Relaxed point defects in Sn2CPO6 (P21/c)

Each is one defect in a periodic cell, named by the atoms that it adds and removes. Nearby atoms may have rearranged, and its site needn't be the most stable one. Unless it was free, the lattice is the bulk crystal's, which may come from another functional.

C in place of one P atom (C17O96P15Sn32, charge -1), loosely relaxed in r2SCAN:
160
Lattice="9.5046 -5.8989 -0.1027 9.5046 5.8989 -0.1027 2.6075 0 22.0721" pbc="T T T"
O 11.912 -1.17 0.236
O 16.674 -1.245 0.215
C 11.563 -2.376 0.339
O 7.113 -1.236 0.262
C 6.79 -2.442 0.382
C 6.771 3.466 0.397
C 11.633 3.544 0.387
O 2.503 -1.167 0.477
O 10.703 -2.836 1.136
O 10.707 3.065 1.117
O 5.931 -2.897 1.189
O 5.888 3.031 1.188
Sn 10.561 -5.2 1.261
Sn 15.245 0.726 1.302
Sn 10.479 0.8 1.278
Sn 5.68 0.716 1.407
O 17.038 0.95 2.334
O 7.51 0.97 2.407
O 12.256 0.955 2.373
O 2.792 0.98 2.48
O 14.311 1.848 3.428
O 9.572 -4.042 3.522
O 9.565 1.864 3.461
O 4.822 1.863 3.575
P 8.065 -4.339 3.739
P 8.056 1.569 3.708
P 12.798 1.562 3.671
P 3.304 1.58 3.794
Sn 10.278 -2.022 3.896
Sn 15.048 -2.014 3.86
Sn 10.287 3.886 3.891
O 12.178 -2.961 4.023
Sn 5.535 -2.032 3.95
O 12.173 2.922 4.011
O 7.418 -2.985 4.073
O 7.428 2.926 4.059
O 12.614 0.55 4.807
O 17.366 0.541 4.767
O 7.872 0.551 4.841
O 3.098 0.556 4.916
O 14.824 -2.384 5.946
O 5.302 -2.399 6.036
O 10.062 -2.387 5.992
O 10.057 3.507 5.981
O 15.247 -0.006 6.746
O 5.74 -0.021 6.826
O 10.49 -0.009 6.787
Sn 17.144 0.939 6.825
O 0.985 -0.021 6.898
Sn 7.628 0.937 6.905
Sn 12.382 0.942 6.871
Sn 2.875 0.933 6.984
P 9.87 -1.374 7.118
P 14.627 -1.371 7.074
P 9.866 4.514 7.115
P 5.111 -1.38 7.161
O 13.112 -1.088 7.321
O 17.858 -1.098 7.267
O 3.6 -1.092 7.414
O 8.356 -1.088 7.372
O 10.41 -1.969 8.427
O 15.164 -1.97 8.382
O 10.401 3.905 8.42
O 5.651 -1.978 8.469
Sn 12.232 -2.213 9.413
Sn 12.201 3.669 9.446
Sn 7.466 -2.21 9.463
Sn 7.482 3.685 9.475
O 16.781 0.068 9.637
O 7.267 0.062 9.738
O 12.03 0.059 9.699
O 2.517 0.057 9.784
C 15.88 0.502 10.408
C 11.131 -5.397 10.458
O 10.761 -4.2 10.536
C 6.381 0.503 10.523
C 11.135 0.491 10.482
O 15.491 1.692 10.483
O 6.019 1.7 10.614
O 10.756 1.681 10.574
O 10.849 -1.721 11.323
O 15.599 -1.7 11.283
C 15.202 -0.511 11.35
O 10.812 4.201 11.321
O 6.053 -1.704 11.365
C 10.455 -0.531 11.415
C 10.442 5.397 11.4
C 5.687 -0.507 11.457
O 14.293 -0.086 12.117
O 19.058 -0.057 12.077
O 4.797 -0.07 12.239
O 9.55 -0.125 12.193
Sn 14.09 2.178 12.418
Sn 9.379 -3.671 12.466
Sn 14.122 -3.702 12.456
Sn 9.312 2.106 12.568
O 15.945 1.907 13.338
O 11.214 -3.952 13.424
O 6.454 1.915 13.527
O 11.17 1.882 13.495
O 18.006 1.07 14.424
O 13.254 1.038 14.496
O 3.744 1.09 14.631
O 8.504 1.068 14.626
P 11.726 -4.543 14.748
P 16.488 1.352 14.664
P 11.75 1.333 14.807
Sn 13.991 -0.976 14.935
Sn 18.724 -0.958 14.856
P 6.987 1.341 14.852
O 15.877 -0.008 15.029
O 20.615 -0.015 14.953
Sn 4.469 -0.967 15.068
O 6.358 -0.011 15.203
O 11.139 0.001 15.241
Sn 9.24 -1.01 15.296
O 16.293 2.404 15.749
O 11.485 -3.527 15.865
O 11.617 2.403 15.893
O 6.774 2.379 15.959
O 18.503 -0.553 16.92
O 13.728 -0.61 16.985
O 4.215 -0.568 17.106
O 9.06 -0.51 17.306
O 9.2 -2.789 17.686
O 14.163 -2.963 17.826
O 9.477 2.987 17.822
O 14.291 2.982 17.779
Sn 11.03 -3.829 17.939
Sn 16.317 2.138 17.861
Sn 6.557 2.016 18.039
Sn 11.356 2.004 17.967
P 13.517 -1.61 18.124
P 18.331 -1.567 18.058
P 13.64 4.313 18.148
C 8.766 -1.529 18.177
O 11.993 -1.879 18.341
O 16.821 -1.86 18.306
O 7.326 -1.689 18.328
O 12.133 3.997 18.454
O 14.032 -0.983 19.429
O 18.875 -0.956 19.355
O 9.215 -1.259 19.465
O 4.725 -0.962 19.515
Sn 6.732 -0.701 20.239
Sn 11.05 -0.753 20.295
Sn 15.882 -0.662 20.374
Sn 11.217 5.135 20.435
O 15.739 -2.933 20.677
O 10.916 2.88 20.717
O 15.862 2.969 20.739
O 11.02 -3.021 20.77
C 10.115 -3.45 21.536
C 14.861 -3.377 21.47
O 19.254 1.25 21.524
O 14.534 1.364 21.543
C 10.019 2.458 21.5
C 14.942 2.559 21.494
O 9.601 1.276 21.556
O 5.001 1.323 21.66

C in place of one O atom (C17O95P16Sn32, charge +2), loosely relaxed in r2SCAN:
160
Lattice="9.5046 -5.8989 -0.1027 9.5046 5.8989 -0.1027 2.6075 0 22.0721" pbc="T T T"
O 16.666 -1.186 0.18
O 7.336 -1.171 0.343
C 7 -2.377 0.438
C 6.79 3.514 0.36
O 11.686 -1.404 0.51
O 2.165 -1.294 0.543
C 11.339 3.384 0.454
C 11.273 -2.635 0.683
O 5.884 3.061 1.11
Sn 15.337 0.751 1.163
O 10.424 2.882 1.154
O 6.16 -2.851 1.252
Sn 5.871 0.744 1.345
Sn 10.576 0.539 1.452
C 10.491 -3.208 1.643
Sn 1.264 0.442 1.748
O 17.136 0.693 2.324
O 12.402 1.081 2.316
O 7.657 1.17 2.345
O 3.065 0.7 2.609
O 14.442 2.016 3.39
P 12.933 1.727 3.607
O 9.642 2.007 3.557
Sn 10.188 -2.796 3.711
P 8.094 1.766 3.688
O 4.935 1.906 3.668
Sn 10.403 3.915 3.716
P 8.008 -4.653 3.795
O 12.285 3.129 3.812
O 9.58 -4.747 3.92
O 7.8 -3.105 3.862
Sn 5.808 -1.949 3.941
Sn 15.07 -1.885 3.856
P 3.507 1.408 3.921
O 7.509 3.163 3.935
O 12.133 -3.25 4.141
O 16.868 0.477 4.813
O 7.818 0.763 4.799
O 12.699 0.786 4.775
O 3.375 0.384 5.036
O 9.955 -2.071 5.5
O 10.113 3.808 5.713
O 14.953 -2.258 5.924
O 5.433 -2.385 5.978
O 10.572 0.094 6.639
P 9.881 -1.25 6.825
O 5.786 -0.027 6.869
Sn 7.625 1.02 6.911
Sn 12.478 0.984 6.891
Sn 17.093 0.965 6.936
O 1.111 0.114 6.954
O 15.216 0.06 6.974
P 9.936 4.652 7.004
P 14.641 -1.356 7.118
O 8.399 -0.982 7.148
Sn 3.083 0.878 7.116
P 5.21 -1.423 7.154
O 17.935 -0.999 7.16
O 13.108 -1.115 7.262
O 3.691 -1.182 7.419
O 10.456 -2.128 7.935
O 10.472 3.815 8.169
O 5.754 -2.071 8.429
O 15.121 -2.05 8.398
Sn 12.112 -2.226 9.237
Sn 12.194 3.62 9.356
O 11.814 0.032 9.486
Sn 7.422 3.635 9.542
Sn 7.486 -2.237 9.555
O 16.774 0.071 9.573
O 2.457 0.003 9.693
O 7.29 0.083 9.684
C 11.012 0.489 10.35
C 11.084 -5.439 10.381
O 10.698 -4.249 10.446
C 15.917 0.54 10.375
C 6.43 0.538 10.487
O 10.713 1.699 10.499
O 15.583 1.746 10.476
O 6.078 1.741 10.593
O 10.626 -1.726 11.12
O 10.775 4.158 11.242
O 6.102 -1.666 11.336
O 15.591 -1.656 11.253
C 10.348 -0.515 11.306
C 15.228 -0.454 11.33
C 5.748 -0.462 11.437
C 10.43 5.36 11.355
O 19.091 -0.096 12.081
O 14.351 -0.013 12.122
O 9.567 -0.062 12.19
O 4.885 -0.027 12.246
Sn 9.329 -3.738 12.434
Sn 14.099 -3.668 12.446
Sn 14.095 2.243 12.439
Sn 9.351 2.213 12.453
O 11.15 -3.899 13.441
O 15.919 2.044 13.431
O 11.166 2.018 13.454
O 6.406 2.061 13.57
O 17.978 1.104 14.438
O 13.229 1.138 14.484
O 3.708 1.114 14.571
O 8.475 1.124 14.568
P 11.701 -4.486 14.748
P 16.472 1.402 14.708
P 6.968 1.416 14.843
P 11.716 1.428 14.757
Sn 13.948 -0.901 14.918
Sn 18.694 -0.928 14.924
Sn 4.455 -0.91 15.016
Sn 9.212 -0.902 15.002
O 15.836 0.042 15.027
O 20.576 0.072 15.039
O 11.097 0.076 15.133
O 6.33 0.059 15.166
O 11.553 -3.445 15.865
O 16.309 2.391 15.87
O 11.55 2.457 15.882
O 6.809 2.41 16.004
O 18.333 -0.55 16.996
O 13.781 -0.515 17.007
O 4.224 -0.541 17.097
O 8.927 -0.536 17.095
O 14.166 -2.896 17.823
O 14.153 2.967 17.771
Sn 11.316 -3.847 17.924
O 9.404 -2.913 17.862
Sn 11.289 2.049 17.934
Sn 16.023 1.952 17.904
O 9.409 3.004 17.882
Sn 6.529 2.002 18.041
P 18.258 -1.555 18.149
P 13.556 -1.525 18.129
P 13.552 4.334 18.112
P 8.8 -1.555 18.223
O 12.029 -1.79 18.351
O 12.036 4.081 18.408
O 16.775 -1.908 18.511
O 7.282 -1.846 18.553
O 14.058 -0.911 19.449
O 18.863 -0.914 19.409
O 4.618 -0.982 19.519
O 9.369 -0.963 19.523
Sn 6.48 -0.786 20.393
Sn 11.265 -0.656 20.373
Sn 11.215 5.199 20.402
O 11.116 -2.928 20.719
Sn 15.742 -0.957 20.666
O 11.011 2.95 20.733
O 15.236 -3.135 20.829
O 15.628 2.873 20.849
C 10.265 -3.366 21.534
O 19.398 1.331 21.52
C 10.115 2.516 21.504
O 9.749 1.314 21.575
C 14.73 2.422 21.599
C 14.456 -3.593 21.705
O 14.382 1.207 21.674
O 4.698 1.062 21.884

C in place of one O atom (C17O95P16Sn32, charge -2), loosely relaxed in r2SCAN:
160
Lattice="9.5046 -5.8989 -0.1027 9.5046 5.8989 -0.1027 2.6075 0 22.0721" pbc="T T T"
O 16.646 -1.28 0.217
O 12.021 -1.088 0.192
O 7.111 -1.292 0.284
O 2.468 -1.213 0.346
C 11.628 3.472 0.324
C 6.729 -2.485 0.367
C 11.588 -2.377 0.396
C 6.781 3.418 0.393
Sn 10.65 0.486 1.115
O 10.812 2.976 1.134
O 5.843 -2.916 1.155
O 5.879 2.979 1.16
Sn 10.383 -4.955 1.332
C 10.768 -2.786 1.375
Sn 15.135 0.707 1.384
Sn 5.648 0.724 1.472
O 12.286 0.839 2.377
O 7.481 0.935 2.428
O 16.933 0.959 2.377
O 2.691 0.748 2.591
O 14.282 1.839 3.416
Sn 10.33 -2.043 3.509
O 4.787 1.772 3.481
O 9.48 -4.084 3.557
O 9.494 1.828 3.59
P 7.99 1.541 3.744
P 12.772 1.513 3.663
P 7.981 -4.353 3.788
Sn 14.945 -2.069 3.833
P 3.271 1.481 3.793
Sn 10.225 3.832 3.828
O 12.179 -3.04 3.991
Sn 5.489 -2.019 3.963
O 12.116 2.859 3.974
O 7.326 2.898 4.053
O 7.323 -3.016 4.153
O 12.629 0.519 4.82
O 17.287 0.507 4.8
O 7.727 0.519 4.86
O 3.164 0.555 5.016
O 14.736 -2.38 5.928
O 5.2 -2.311 6.044
O 10.063 3.536 5.98
O 10.118 -2.641 6.231
O 10.417 -0.127 6.701
O 15.21 -0.017 6.763
Sn 17.114 0.931 6.84
O 0.919 0.028 6.892
O 5.748 0.029 6.896
Sn 7.702 0.864 6.92
Sn 12.249 0.894 6.85
Sn 2.754 1.075 6.994
P 14.581 -1.378 7.072
P 9.854 4.537 7.103
P 9.868 -1.502 7.157
P 5.08 -1.312 7.198
O 17.835 -1.117 7.274
O 8.323 -1.203 7.375
O 13.072 -1.092 7.363
O 3.579 -1 7.508
O 15.148 -2.005 8.358
O 10.414 3.964 8.417
O 5.642 -1.966 8.474
O 10.371 -1.807 8.599
Sn 7.525 -2.246 9.357
Sn 7.5 3.651 9.384
Sn 12.269 3.764 9.353
Sn 12.226 -2.181 9.454
O 16.803 0.012 9.628
O 7.334 0.011 9.752
O 2.507 0.112 9.813
O 12.1 0.094 9.772
C 15.906 0.444 10.405
C 11.111 -5.363 10.486
C 6.432 0.443 10.521
C 11.176 0.522 10.519
O 15.521 1.636 10.476
O 10.727 -4.17 10.564
O 6.049 1.637 10.591
O 10.769 1.709 10.565
O 15.604 -1.755 11.272
O 10.813 4.231 11.34
O 6.115 -1.752 11.399
O 10.89 -1.669 11.431
C 15.229 -0.561 11.352
C 10.427 5.42 11.421
C 5.742 -0.559 11.466
C 10.49 -0.481 11.466
O 14.341 -0.113 12.131
O 19.032 -0.04 12.092
O 4.843 -0.105 12.234
O 9.572 -0.036 12.212
Sn 14.156 -3.724 12.363
Sn 14.16 2.184 12.356
Sn 9.395 2.25 12.441
Sn 9.366 -3.655 12.49
O 11.211 -3.943 13.434
O 15.975 1.923 13.358
O 11.219 2.006 13.437
O 6.462 1.954 13.477
O 13.279 1.079 14.461
O 18.02 1.1 14.478
O 3.771 1.076 14.584
O 8.517 1.103 14.557
P 11.765 -4.533 14.738
P 11.769 1.372 14.724
P 16.494 1.365 14.693
P 6.997 1.367 14.792
Sn 13.991 -0.956 14.912
Sn 18.748 -0.932 14.905
Sn 4.496 -0.953 15.044
Sn 9.241 -0.921 14.968
O 11.142 0.003 15.017
O 15.889 -0.004 15.031
O 20.646 0.004 14.969
O 6.391 -0.008 15.111
O 16.267 2.399 15.789
O 11.581 -3.514 15.862
O 6.78 2.378 15.914
O 11.593 2.361 15.875
O 9.102 -0.501 17.025
O 13.696 -0.528 16.951
O 18.602 -0.542 16.967
O 4.267 -0.516 17.096
O 9.475 -2.889 17.817
O 14.203 -2.87 17.781
O 9.489 2.961 17.825
O 14.228 3.03 17.829
Sn 16.128 2.092 17.915
Sn 11.346 -3.865 17.957
Sn 11.38 2.029 17.97
Sn 6.573 2.059 18.021
P 18.357 -1.583 18.071
P 8.842 -1.524 18.141
P 13.561 -1.516 18.119
P 13.57 4.381 18.14
O 16.84 -1.856 18.22
O 7.328 -1.789 18.294
O 12.062 4.064 18.341
O 12.057 -1.839 18.39
O 18.861 -1.02 19.401
O 14.108 -0.861 19.383
O 4.56 -0.877 19.544
O 9.352 -0.934 19.462
Sn 11.147 -0.771 20.511
Sn 15.888 -0.674 20.509
Sn 6.31 -0.51 20.644
O 15.755 2.998 20.601
Sn 11.145 5.193 20.576
O 10.88 -3.047 20.691
O 15.679 -2.906 20.65
O 11.014 2.88 20.788
O 14.531 1.314 21.421
C 14.896 2.525 21.385
C 10.011 -3.492 21.492
C 14.814 -3.329 21.491
O 19.16 1.208 21.491
C 10.103 2.421 21.535
O 9.724 1.227 21.592
O 4.999 1.332 21.652

C in place of one O atom (C17O95P16Sn32, charge +1, atomic moments summing to 0.8 μB), loosely relaxed in r2SCAN:
160
Lattice="9.5046 -5.8989 -0.1027 9.5046 5.8989 -0.1027 2.6075 0 22.0721" pbc="T T T"
O 16.671 -1.198 0.185
O 7.256 -1.185 0.317
C 6.92 -2.39 0.411
O 2.311 -1.247 0.43
C 11.466 3.445 0.389
C 6.793 3.504 0.368
O 11.795 -1.231 0.465
C 11.357 -2.452 0.644
O 10.572 2.967 1.137
O 5.892 3.06 1.132
O 6.065 -2.859 1.214
Sn 15.281 0.752 1.214
Sn 10.538 0.649 1.386
Sn 5.786 0.761 1.37
Sn 10.597 -5.311 1.528
C 10.561 -3.018 1.593
O 17.087 0.772 2.331
O 12.355 1.031 2.348
O 7.587 1.092 2.372
O 2.908 0.737 2.598
O 14.41 1.946 3.388
O 9.608 1.914 3.543
P 12.905 1.637 3.647
O 4.893 1.858 3.587
Sn 10.279 -2.641 3.698
P 8.073 1.674 3.704
P 7.991 -4.55 3.786
O 9.564 -4.554 3.844
Sn 15.07 -1.941 3.849
O 7.667 -3.04 3.905
Sn 5.718 -1.984 3.942
P 3.45 1.395 3.882
Sn 10.365 3.869 3.863
O 12.252 2.994 3.978
O 7.472 3.055 4
O 12.16 -3.224 4.166
O 16.965 0.5 4.817
O 12.75 0.623 4.78
O 7.798 0.658 4.812
O 3.37 0.374 5.01
O 9.943 -2.15 5.568
O 14.916 -2.289 5.929
O 10.074 3.567 5.903
O 5.43 -2.396 6
O 10.553 0.07 6.635
P 9.871 -1.274 6.852
O 1.066 -0.005 6.901
O 5.762 -0.028 6.888
O 15.23 0.04 6.944
Sn 17.122 0.938 6.924
Sn 7.619 1.001 6.904
Sn 12.457 0.969 6.853
P 14.642 -1.367 7.116
Sn 3.009 0.836 7.065
P 9.905 4.543 7.082
P 5.192 -1.428 7.164
O 17.903 -1.062 7.238
O 8.389 -1.001 7.188
O 13.113 -1.114 7.293
O 3.67 -1.195 7.421
O 10.464 -2.114 7.985
O 10.441 3.859 8.345
O 5.733 -2.064 8.449
O 15.138 -2.052 8.396
Sn 12.143 -2.216 9.244
Sn 12.217 3.624 9.415
Sn 7.492 -2.233 9.529
O 11.849 0.043 9.513
Sn 7.456 3.645 9.516
O 16.785 0.061 9.602
O 2.506 0.01 9.746
O 7.295 0.072 9.696
C 11.119 -5.438 10.42
C 11.033 0.496 10.366
C 15.915 0.524 10.392
O 10.722 -4.25 10.477
C 6.425 0.521 10.493
O 10.731 1.705 10.512
O 15.575 1.729 10.487
O 6.066 1.72 10.594
O 10.653 -1.72 11.141
O 6.109 -1.685 11.344
O 15.579 -1.674 11.257
C 10.357 -0.513 11.31
C 15.215 -0.474 11.335
O 10.828 4.164 11.306
C 5.746 -0.484 11.44
C 10.46 5.362 11.391
O 19.093 -0.098 12.089
O 14.329 -0.032 12.117
O 4.873 -0.051 12.24
O 9.55 -0.063 12.172
Sn 9.343 -3.735 12.431
Sn 14.113 -3.681 12.421
Sn 14.107 2.224 12.436
Sn 9.354 2.212 12.458
O 11.166 -3.906 13.435
O 11.176 1.99 13.445
O 15.93 2.009 13.417
O 6.42 2.037 13.541
O 17.993 1.096 14.436
O 13.24 1.118 14.478
O 3.726 1.112 14.572
O 8.482 1.117 14.556
P 11.718 -4.493 14.742
P 16.484 1.387 14.706
P 6.97 1.403 14.826
P 11.727 1.403 14.751
Sn 13.964 -0.916 14.928
Sn 18.718 -0.93 14.913
Sn 4.462 -0.916 15.014
Sn 9.212 -0.916 14.991
O 15.854 0.026 15.03
O 20.601 0.055 15.014
O 6.344 0.037 15.135
O 11.104 0.049 15.112
O 11.559 -3.457 15.86
O 11.554 2.431 15.874
O 16.313 2.391 15.851
O 6.793 2.396 15.981
O 13.759 -0.504 16.995
O 18.417 -0.534 16.974
O 4.236 -0.543 17.09
O 8.94 -0.528 17.07
O 14.171 -2.874 17.829
O 14.169 2.97 17.774
Sn 11.318 -3.829 17.93
O 9.41 -2.902 17.854
Sn 11.3 2.035 17.94
Sn 16.049 1.982 17.901
O 9.429 3.004 17.864
Sn 6.54 2.043 18.043
P 13.552 -1.505 18.133
P 18.285 -1.547 18.118
P 13.559 4.335 18.109
P 8.799 -1.542 18.204
O 16.791 -1.874 18.419
O 12.031 -1.788 18.363
O 12.044 4.067 18.383
O 7.286 -1.835 18.511
O 14.059 -0.868 19.436
O 18.873 -0.931 19.397
O 4.612 -0.972 19.515
O 9.358 -0.942 19.503
Sn 6.451 -0.748 20.437
Sn 11.227 -0.664 20.414
Sn 11.207 5.191 20.439
Sn 15.76 -0.811 20.649
O 11.055 -2.942 20.712
O 11.005 2.933 20.738
O 15.694 2.893 20.75
O 15.331 -3 20.822
C 10.202 -3.386 21.525
O 19.35 1.309 21.521
C 10.104 2.502 21.507
C 14.801 2.461 21.522
O 9.724 1.306 21.577
O 14.434 1.256 21.601
C 14.515 -3.445 21.676
O 4.726 1.219 21.836

C in place of one O atom (C17O95P16Sn32, charge -1, atomic moments summing to 0.6 μB), loosely relaxed in r2SCAN:
160
Lattice="9.5046 -5.8989 -0.1027 9.5046 5.8989 -0.1027 2.6075 0 22.0721" pbc="T T T"
O 16.657 -1.274 0.226
O 11.96 -1.076 0.231
O 7.114 -1.279 0.298
O 2.404 -1.19 0.337
C 11.581 3.496 0.324
C 6.74 -2.474 0.383
C 11.564 -2.341 0.428
C 6.783 3.427 0.401
O 10.748 3.004 1.125
O 5.855 -2.913 1.17
Sn 10.594 0.596 1.181
O 5.887 2.985 1.173
Sn 10.406 -5.026 1.445
C 10.744 -2.809 1.387
Sn 5.677 0.71 1.441
Sn 15.174 0.705 1.357
O 7.507 0.938 2.412
O 12.299 0.909 2.358
O 16.992 0.966 2.356
O 2.738 0.768 2.61
O 14.311 1.842 3.437
O 4.817 1.786 3.517
O 9.545 1.816 3.545
O 9.52 -4.133 3.624
Sn 10.358 -2.14 3.704
P 8.035 1.534 3.724
P 12.795 1.538 3.664
P 7.991 -4.362 3.793
Sn 15.011 -2.062 3.842
P 3.326 1.449 3.839
Sn 10.25 3.827 3.875
Sn 5.508 -2.018 3.965
O 12.155 2.891 3.987
O 12.192 -3.101 4.098
O 7.385 -2.991 4.109
O 7.39 2.894 4.052
O 7.792 0.512 4.845
O 12.614 0.526 4.798
O 17.239 0.509 4.797
O 3.237 0.477 5.017
O 10.067 -2.387 5.907
O 14.798 -2.382 5.931
O 5.25 -2.364 6.041
O 10.074 3.499 5.99
O 10.458 -0.013 6.758
O 15.223 -0.015 6.779
O 0.971 -0.015 6.888
O 5.738 -0.011 6.88
Sn 7.653 0.912 6.908
Sn 12.344 0.936 6.855
Sn 17.122 0.909 6.86
P 9.867 -1.405 7.042
Sn 2.861 0.951 7.027
P 14.603 -1.385 7.073
P 9.869 4.511 7.111
P 5.106 -1.37 7.192
O 8.345 -1.135 7.321
O 13.088 -1.103 7.323
O 17.853 -1.119 7.256
O 3.603 -1.075 7.493
O 10.41 -1.998 8.359
O 15.144 -2.008 8.369
O 10.409 3.925 8.424
O 5.674 -2.007 8.469
Sn 7.531 -2.235 9.403
Sn 12.217 -2.203 9.379
Sn 7.485 3.637 9.428
Sn 12.232 3.706 9.419
O 16.813 0.015 9.619
O 7.325 0.031 9.722
O 12.001 0.076 9.666
O 2.501 0.078 9.798
C 15.925 0.459 10.4
C 11.109 -5.382 10.469
O 10.728 -4.19 10.541
C 6.431 0.461 10.503
C 11.117 0.517 10.452
O 10.748 1.714 10.538
O 15.559 1.656 10.481
O 6.046 1.654 10.582
O 10.801 -1.684 11.312
O 15.6 -1.741 11.259
C 15.233 -0.544 11.341
O 10.805 4.215 11.332
O 6.132 -1.739 11.372
C 10.434 -0.488 11.398
C 10.426 5.409 11.413
C 5.753 -0.547 11.451
O 14.345 -0.096 12.119
O 19.039 -0.051 12.089
O 4.861 -0.105 12.23
O 9.551 -0.043 12.185
Sn 14.133 -3.727 12.381
Sn 14.15 2.187 12.375
Sn 9.359 -3.665 12.48
Sn 9.37 2.238 12.47
O 11.201 -3.927 13.433
O 15.965 1.943 13.377
O 11.207 1.998 13.436
O 6.445 1.965 13.492
O 13.268 1.084 14.457
O 18.013 1.104 14.479
O 3.757 1.078 14.571
O 8.504 1.104 14.551
P 11.752 -4.525 14.736
P 11.758 1.375 14.726
P 16.491 1.376 14.706
P 6.986 1.372 14.802
Sn 13.988 -0.952 14.918
Sn 18.736 -0.931 14.904
Sn 4.484 -0.954 15.042
Sn 9.236 -0.922 14.977
O 11.134 0.009 15.034
O 15.878 0.01 15.045
O 20.632 0.015 14.971
O 6.378 0.001 15.126
O 16.274 2.408 15.809
O 11.577 -3.508 15.864
O 6.783 2.384 15.928
O 11.586 2.371 15.872
O 9.065 -0.497 17.035
O 13.692 -0.531 16.964
O 18.557 -0.539 16.968
O 4.234 -0.524 17.095
O 9.448 -2.884 17.82
O 14.191 -2.873 17.795
O 9.464 2.967 17.828
O 14.208 3.025 17.832
Sn 11.32 -3.865 17.948
Sn 16.113 2.088 17.918
Sn 11.354 2.027 17.957
Sn 6.563 2.055 18.021
P 18.335 -1.577 18.077
P 13.551 -1.519 18.126
P 13.558 4.377 18.141
P 8.82 -1.519 18.154
O 16.82 -1.856 18.266
O 7.305 -1.784 18.337
O 12.045 -1.838 18.398
O 12.05 4.065 18.377
O 18.86 -1.004 19.398
O 14.091 -0.87 19.398
O 4.56 -0.879 19.541
O 9.346 -0.935 19.471
Sn 11.159 -0.765 20.488
Sn 15.867 -0.671 20.522
Sn 11.153 5.17 20.52
Sn 6.323 -0.528 20.611
O 15.752 3.006 20.646
O 10.895 -3.035 20.708
O 15.64 -2.902 20.698
O 10.992 2.875 20.773
C 14.879 2.536 21.417
C 10.028 -3.479 21.51
C 14.783 -3.332 21.537
O 19.178 1.22 21.51
O 14.517 1.328 21.464
C 10.09 2.428 21.535
O 9.709 1.234 21.602
O 4.964 1.34 21.71
